Relaxed structures from a DFT study of these cases:
- MoO2Cl2 adsorbed on a full inhibitor layer of bis(dimethylamino)dimethylsilane (bound by SiMe2(NMe2)2 + 2 H* → SiC4H13N* + C2H7N; 2.0 per nm²) on amorphous WO3 with 4.1 OH per nm² (a model of tungsten's native oxide)
- the reaction [C4H12NSi]H* + MoO2Cl2 → [C4H12NSi]MoO2Cl* + HCl at a full inhibitor layer of bis(dimethylamino)dimethylsilane (bound by SiMe2(NMe2)2 + 2 H* → SiC4H13N* + C2H7N; 2.0 per nm²) on amorphous WO3 with 4.1 OH per nm² (a model of tungsten's native oxide)
- MoO2Cl2 adsorbed on a full inhibitor layer of bis(dimethylamino)dimethylsilane (bound by SiMe2(NMe2)2 + 2 H* → SiC4H13N* + C2H7N; 2.0 per nm²), less one molecule per cell, on amorphous WO3 with 4.1 OH per nm² (a model of tungsten's native oxide)
- the reaction O-H* + MoO2Cl2 → O-MoO2Cl* + HCl at a full inhibitor layer of bis(dimethylamino)dimethylsilane (bound by SiMe2(NMe2)2 + 2 H* → SiC4H13N* + C2H7N; 2.0 per nm²), less one molecule per cell, on amorphous WO3 with 4.1 OH per nm² (a model of tungsten's native oxide)
- the reaction O-[C4H13NSi]* + MoO2Cl2 → O-MoOCl2(O[C4H13NSi])* at a full inhibitor layer of bis(dimethylamino)dimethylsilane (bound by SiMe2(NMe2)2 + 2 H* → SiC4H13N* + C2H7N; 2.0 per nm²), less one molecule per cell, on amorphous WO3 with 4.1 OH per nm² (a model of tungsten's native oxide)

They can include metastable forms and reference structures, such as a clean host or a free molecule. Learned potentials proposed many of the starting structures, and made any amorphous part.

A slab (C8ClH27MoN2O77Si2W24), relaxed in r2SCAN+rVV10 with the first 41 atoms held:
142
Lattice="13 0 0 -6.5 11.2583 0 0 0 27.5" pbc="T T F"
O 9.265 6.312 6
O 4.03 7.802 6.834
O 5.083 1.396 6.901
O 6.802 7.093 6.995
W 8.525 6.497 7.505
O 9.619 2.319 7.848
W 5.19 7.299 7.954
O -4.59 11.031 8.09
O 8.461 4.839 8.161
O -3.351 7.589 8.39
W 5.209 1.922 8.495
O -0.436 8.037 8.541
O 4.078 3.421 8.591
O 6.772 2.964 8.651
O 0 2.267 8.779
O 4.562 5.848 8.786
O 1.914 5.646 9.039
W 8.707 3.062 9.056
O 5.324 8.605 9.173
O 6.236 0.538 9.312
O -2.498 9.727 9.434
O 3.776 1.086 9.534
O 7.17 6.813 9.628
W -1.751 8.041 9.59
W 3.143 4.679 9.686
W -3.952 10.958 9.659
O -5.116 9.355 10.006
O -2.032 6.262 10.066
O 8.383 1.628 10.191
O 9.856 3.882 10.182
O 2.038 3.284 10.321
W 0.402 2.379 10.407
O 1.269 0.734 10.642
W 6.707 8.163 10.662
O -0.513 4.042 10.75
W 7.045 0.512 11.014
O 11.819 1.503 11.228
O 2.555 7.682 11.188
O 1.342 10.29 11.179
O 3.686 5.254 11.291
O -0.996 8.367 11.286
O 5.692 9.835 11.328
W -1.923 4.967 11.425
O 5.282 7.299 11.633
O 5.38 0.18 11.777
O -3.505 10.378 11.789
O 9.235 5.731 11.982
O 7.761 7.913 12.201
W 5.12 11.238 12.229
O -1.017 6.098 12.448
W 3.573 7.039 12.379
O 7.258 1.644 12.544
O 3.459 10.999 12.702
O 3.248 1.621 12.76
O 10.579 3.737 12.77
O 0.677 2.853 12.916
W 3.901 0.063 12.976
O 1.034 8.863 13.247
W 8.75 6.786 13.332
W -0.707 8.169 13.271
O -2.735 7.7 13.399
O 2.3 6.083 13.465
O 3.62 8.464 13.575
O 6.11 11.246 13.684
O -1.397 9.721 13.793
O 7.158 5.926 13.939
O 4.586 5.794 14.009
O 5.323 0.97 14.294
W 6.91 1.767 14.38
O 6.243 3.473 14.408
W 2.346 9.717 14.384
O 7.936 0.046 14.493
O 8.659 2.768 14.461
W 0.736 3.253 14.602
W 10.187 3.67 14.634
O 9.593 5.404 14.562
O -3.739 10.824 14.567
O 10.94 1.783 14.716
O -0.435 7.263 14.732
O -0.92 4.06 14.825
O 2.579 3.463 14.947
O 8.212 8.098 14.945
W 3.093 5.356 15.081
H 0.463 5.892 15.198
W 6.173 5.196 15.344
O 3.948 10.461 15.333
O 1.077 5.143 15.434
O 0.42 1.774 15.56
W -4.713 9.732 15.639
W 11.718 0.467 15.687
O 1.793 8.932 15.778
H -1.393 10.421 16.029
O 4.585 4.491 16.096
O 5.76 6.937 16.124
O 6.651 10.384 16.084
H -1.777 6.277 16.222
O 7.006 1.679 16.323
O 3.102 6.565 16.319
H 3.278 0.987 16.424
O 10.154 3.649 16.54
O 7.367 4.845 16.546
H 4.729 2.762 16.776
H -2.574 7.751 16.804
H -0.006 9.875 16.957
C -0.912 10.491 17.002
H 9.021 5.857 17.143
C -2.14 6.8 17.1
O -3.864 9.581 17.119
O 11.37 0.948 17.289
C 3.32 1.443 17.41
Si 6.134 0.924 17.454
H 2.539 2.198 17.485
N 4.646 2.098 17.568
H -0.179 4.715 17.689
N -3.18 5.977 17.786
H -1.317 6.975 17.791
Mo 5.103 7.446 17.783
H -1.578 10.068 17.756
Si 10.422 4.222 18.013
H 3.186 0.683 18.177
Cl 3.552 9.056 18.241
C -0.794 4.267 18.472
O 6.493 8.127 18.474
H -0.476 3.228 18.601
H 3.854 3.7 18.69
O 4.779 6.084 18.731
H -3.984 7.675 18.748
C 4.664 2.978 18.769
H 5.601 3.53 18.797
H 8.276 3.599 18.949
H 7.851 0.312 19.026
C -3.69 6.659 19.005
C 6.918 0.874 19.126
H 9.517 2.376 19.266
C 9.312 3.449 19.256
H -0.608 4.797 19.409
H 8.442 6.124 19.384
H 7.149 1.835 19.574
H 4.552 2.369 19.665
H 6.28 0.313 19.815
H -2.9 6.675 19.756
H 9.451 3.838 20.266

A slab (C8Cl2H28MoN2O77Si2W24), relaxed in r2SCAN+rVV10 with the first 41 atoms held:
144
Lattice="13 0 0 -6.5 11.2583 0 0 0 27.5" pbc="T T F"
O 9.265 6.312 6
O 4.03 7.802 6.834
O 5.083 1.396 6.901
O 6.802 7.093 6.995
W 8.525 6.497 7.505
O 9.619 2.319 7.848
W 5.19 7.299 7.954
O -4.59 11.031 8.09
O 8.461 4.839 8.161
O -3.351 7.589 8.39
W 5.209 1.922 8.495
O -0.436 8.037 8.541
O 4.078 3.421 8.591
O 6.772 2.964 8.651
O 0 2.267 8.779
O 4.562 5.848 8.786
O 1.914 5.646 9.039
W 8.707 3.062 9.056
O 5.324 8.605 9.173
O 6.236 0.538 9.312
O -2.498 9.727 9.434
O 3.776 1.086 9.534
O 7.17 6.813 9.628
W -1.751 8.041 9.59
W 3.143 4.679 9.686
W -3.952 10.958 9.659
O -5.116 9.355 10.006
O -2.032 6.262 10.066
O 8.383 1.628 10.191
O 9.856 3.882 10.182
O 2.038 3.284 10.321
W 0.402 2.379 10.407
O 1.269 0.734 10.642
W 6.707 8.163 10.662
O -0.513 4.042 10.75
W 7.045 0.512 11.014
O 11.819 1.503 11.228
O 2.555 7.682 11.188
O 1.342 10.29 11.179
O 3.686 5.254 11.291
O -0.996 8.367 11.286
O 5.632 9.859 11.27
W -1.947 4.919 11.45
O 5.284 7.307 11.632
O 5.371 0.143 11.738
O -3.515 10.367 11.77
O 9.179 5.704 11.969
O 7.745 7.924 12.206
W 5.085 11.236 12.193
W 3.589 7.065 12.372
O 7.221 1.634 12.545
O -1.042 6.079 12.462
O 3.23 1.637 12.674
O 3.437 10.983 12.698
O 0.697 2.882 12.785
O 10.561 3.716 12.758
W 3.901 0.093 12.931
W 8.693 6.738 13.321
W -0.824 8.106 13.268
O 0.991 8.854 13.286
O 2.293 6.071 13.427
O -2.75 7.636 13.39
O 3.603 8.497 13.554
O 6.137 11.117 13.647
O -1.455 9.668 13.782
O 4.561 5.881 14.028
O 7.154 5.937 13.958
O 5.288 0.915 14.222
O 6.071 3.499 14.306
W 2.234 9.731 14.322
W 6.777 1.914 14.381
O 7.951 0.049 14.525
O 8.613 2.737 14.515
W 0.736 3.278 14.473
O -3.749 10.851 14.51
O 10.981 1.683 14.568
O 9.575 5.347 14.579
W 10.142 3.641 14.741
O -0.924 4.006 14.722
O 2.613 3.536 14.794
O -0.454 7.242 14.752
O 8.293 8.105 14.935
W 3.057 5.382 15.035
H 0.412 5.884 15.132
O 0.515 1.733 15.329
O 1.046 5.139 15.347
W 11.831 0.385 15.44
O 4.026 10.458 15.354
W 6.127 5.533 15.517
W -4.613 9.734 15.623
O 1.839 8.973 15.827
H 4.022 0.995 16.058
H -2.451 6.96 16.081
H 2.364 7.617 16.136
O 6.748 10.404 16.065
O 4.46 4.72 16.166
O 6.003 7.077 16.248
O 6.724 1.786 16.312
O 2.838 6.727 16.25
O 10.33 3.395 16.531
O 7.304 4.73 16.498
H 2.545 1.779 16.659
C 3.512 1.366 16.943
H 4.381 3.237 16.914
H 9.396 5.881 16.917
C -2.886 6.69 17.04
O 11.662 1.096 17.139
H -0.472 7.676 17.105
O -3.711 9.634 17.081
H -1.295 5.458 17.47
H -3.355 7.558 17.491
N 4.341 2.424 17.57
H 3.371 0.559 17.656
Si 6.118 1.873 17.799
H -0.998 10.762 17.782
Cl 0.056 3.645 17.913
N -1.776 6.242 17.934
C -0.765 7.329 18.096
Cl 9.11 1.107 18.439
Mo 11.01 2.397 18.353
C 5.906 0.181 18.538
H 2.63 3.116 18.585
H 0.103 6.939 18.624
H 7.816 3.401 18.715
H -1.215 8.15 18.652
C 3.679 2.922 18.803
H 6.24 4.141 18.76
C 6.769 3.201 18.922
H 0.358 11.031 18.875
H 4.158 3.838 19.135
O 10.273 3.971 19.113
H 8.196 6.178 19.093
H 5.223 0.189 19.392
Si -2.471 5.53 19.501
H 3.746 2.163 19.582
O 11.707 1.794 19.748
C 8.941 6.388 19.863
H -3.935 7.471 19.935
H 6.664 2.905 19.97
H -0.255 5.19 20.515
C -1.183 5.679 20.815
H 8.553 6.031 20.82
H -0.969 6.718 21.07
H -1.547 5.18 21.717
